Relaxed structures: P63/mmc Cd(10-10) on F-43m ZnSe(110)

4 cells of Cd(10-10) on 3 of ZnSe(110), with [0001] along [001]; the film is strained by +1.7% and +0.4% in the plane and −1.0% along its normal. The learned potential PET-MAD placed the film on the substrate, for up to three pairs of terminations. DFT then relaxed up to 6 Å on each side of the interface, with the rest of the substrate held and the rest of the film rigid, and the same atoms of each slab alone.

The interface (Cd40Se30Zn30), relaxed in r2SCAN+rVV10:
100
Lattice="0 5.6447 0 -11.9743 0 0 0 0 44.8" pbc="T T F"
Se -7.986 4.357 6.854
Se -3.995 4.357 6.854
Se -0.003 4.357 6.854
Zn -9.983 3.236 7.487
Zn -5.992 3.236 7.487
Zn -2 3.236 7.487
Zn -7.982 5.633 8.923
Zn -3.991 5.633 8.923
Zn 0.001 5.633 8.923
Se -9.979 1.408 9.024
Se -5.988 1.408 9.024
Se -1.996 1.408 9.024
Zn -9.977 2.833 11.023
Zn -5.986 2.833 11.023
Zn -1.994 2.833 11.023
Se -7.982 4.252 10.979
Se -3.991 4.252 10.979
Se 0 4.252 10.979
Zn -7.983 0 12.993
Zn -3.991 0 12.993
Zn 0 0 12.993
Se -9.979 1.411 12.993
Se -5.987 1.411 12.993
Se -1.996 1.411 12.993
Zn -9.979 2.822 14.988
Zn -5.987 2.822 14.988
Zn -1.996 2.822 14.988
Se -7.983 4.234 14.988
Se -3.991 4.234 14.988
Se 0 4.234 14.988
Zn -7.983 0 16.984
Zn -3.991 0 16.984
Zn 0 0 16.984
Se -9.979 1.411 16.984
Se -5.987 1.411 16.984
Se -1.996 1.411 16.984
Zn -9.979 2.822 18.98
Zn -5.987 2.822 18.98
Zn -1.996 2.822 18.98
Se -7.983 4.234 18.98
Se -3.991 4.234 18.98
Se 0 4.234 18.98
Se -9.976 1.389 20.935
Se -5.976 1.406 20.955
Se -2 1.407 20.957
Zn -7.974 5.64 20.989
Zn -3.987 5.635 20.998
Zn -0.003 5.64 20.989
Zn -9.976 2.801 22.906
Zn -5.944 2.851 22.906
Zn -2.021 2.853 22.907
Se -11.971 4.215 22.983
Se -7.974 4.206 22.977
Se -3.983 4.304 23.063
Se -9.971 1.322 24.823
Se -6.009 1.449 24.894
Se -1.954 1.465 24.907
Zn -7.934 5.543 25.032
Zn -0.038 5.544 25.049
Zn -3.976 5.637 25.206
Cd -6.904 3.179 26.88
Cd -0.968 3.202 26.876
Cd -9.921 2.924 26.966
Cd -3.936 3.428 27.028
Cd -5.499 0.163 27.74
Cd -2.377 0.173 27.741
Cd -11.375 5.486 27.722
Cd -8.463 5.472 27.719
Cd -11.443 2.479 29.4
Cd -8.401 2.465 29.401
Cd -5.435 2.66 29.423
Cd -2.43 2.674 29.422
Cd -9.921 5.272 30.257
Cd -6.933 5.313 30.268
Cd -0.936 5.327 30.27
Cd -3.935 5.376 30.267
Cd -9.921 2.386 31.949
Cd -6.928 2.386 31.949
Cd -3.934 2.386 31.949
Cd -0.94 2.386 31.949
Cd -11.418 5.208 32.801
Cd -8.424 5.208 32.801
Cd -5.431 5.208 32.801
Cd -2.437 5.208 32.801
Cd -11.419 2.39 34.646
Cd -8.425 2.39 34.646
Cd -5.432 2.39 34.646
Cd -2.438 2.39 34.646
Cd -9.919 5.208 35.31
Cd -6.926 5.208 35.31
Cd -3.932 5.208 35.31
Cd -0.939 5.208 35.31
Cd -9.917 2.383 37.419
Cd -6.924 2.383 37.419
Cd -3.93 2.383 37.419
Cd -0.936 2.383 37.419
Cd -11.408 5.198 37.921
Cd -8.415 5.198 37.921
Cd -5.421 5.198 37.921
Cd -2.427 5.198 37.921

The strained slab of P63/mmc Cd(10-10) alone (Cd40), relaxed in r2SCAN+rVV10:
40
Lattice="0 5.6447 0 -11.9743 0 0 0 0 24" pbc="T T F"
Cd -9.919 3.395 6.604
Cd -6.926 3.387 6.602
Cd -3.932 3.377 6.598
Cd -0.938 3.386 6.599
Cd -11.419 0.403 6.91
Cd -8.422 0.398 6.904
Cd -5.428 0.392 6.909
Cd -2.437 0.39 6.911
Cd -11.415 2.615 9.056
Cd -8.422 2.596 9.054
Cd -5.428 2.608 9.055
Cd -2.434 2.609 9.054
Cd -9.918 5.391 9.669
Cd -6.926 5.388 9.67
Cd -3.932 5.395 9.671
Cd -0.938 5.394 9.671
Cd -9.917 2.482 11.524
Cd -6.924 2.482 11.524
Cd -3.93 2.482 11.524
Cd -0.937 2.482 11.524
Cd -11.414 5.304 12.376
Cd -8.421 5.304 12.376
Cd -5.427 5.304 12.376
Cd -2.433 5.304 12.376
Cd -11.415 2.485 14.22
Cd -8.422 2.485 14.22
Cd -5.428 2.485 14.22
Cd -2.434 2.485 14.22
Cd -9.916 5.304 14.885
Cd -6.922 5.304 14.885
Cd -3.929 5.304 14.885
Cd -0.935 5.304 14.885
Cd -9.914 2.479 16.993
Cd -6.92 2.479 16.993
Cd -3.926 2.479 16.993
Cd -0.933 2.479 16.993
Cd -11.405 5.293 17.496
Cd -8.411 5.293 17.496
Cd -5.417 5.293 17.496
Cd -2.424 5.293 17.496
